Relaxed surfaces of LaSb (P63/mmc)

Miller indices refer to the conventional cell with roughly a = 5.5 Å, c = 6.5 Å. A slab's termination, or an adsorbate's site, needn't be the most stable one. Unless it was free, the lattice is the bulk crystal's, which may come from another functional.

A (10-10) slab (6 La and 6 Sb atoms), relaxed in r2SCAN+rVV10:
12
Lattice="5.526 0 0 0 6.4788 0 0 0 26.8066" pbc="T T F"
Sb 2.763 1.62 7.785
La 2.763 4.859 7.933
La 0 1.62 9.383
Sb 0 4.859 9.43
Sb 0 1.62 12.601
La 0 4.859 12.63
La 2.763 1.62 14.177
Sb 2.763 4.859 14.206
Sb 2.763 1.62 17.376
La 2.763 4.859 17.424
La 0 1.62 18.873
Sb 0 4.859 19.022

A (0001) slab (4 La and 4 Sb atoms), relaxed in r2SCAN+rVV10:
8
Lattice="5.526 0 0 -2.763 4.7857 0 0 0 25.3582" pbc="T T F"
Sb 2.763 1.595 7.809
La 0 3.19 7.909
La 2.763 1.595 11.039
Sb 0 3.19 11.07
Sb 2.763 1.595 14.288
La 0 3.19 14.319
La 2.763 1.595 17.449
Sb 0 3.19 17.549

A (11-20) slab (12 La and 12 Sb atoms), relaxed in r2SCAN+rVV10:
24
Lattice="6.4788 0 0 0 9.5714 0 0 0 29.4551" pbc="T T F"
Sb 4.859 3.184 7.799
Sb 1.62 6.387 7.799
La 1.62 3.273 7.913
La 4.859 6.298 7.913
Sb 1.62 1.601 10.58
La 4.859 1.613 10.559
La 1.62 7.959 10.559
Sb 4.859 7.971 10.58
La 1.62 3.195 13.35
Sb 4.859 3.186 13.343
Sb 1.62 6.385 13.343
La 4.859 6.377 13.35
Sb 1.62 1.599 16.112
La 4.859 1.591 16.105
La 1.62 7.98 16.105
Sb 4.859 7.972 16.112
La 1.62 3.173 18.896
Sb 4.859 3.185 18.875
Sb 1.62 6.386 18.875
La 4.859 6.398 18.896
La 4.859 1.513 21.542
La 1.62 8.059 21.542
Sb 1.62 1.602 21.656
Sb 4.859 7.97 21.656
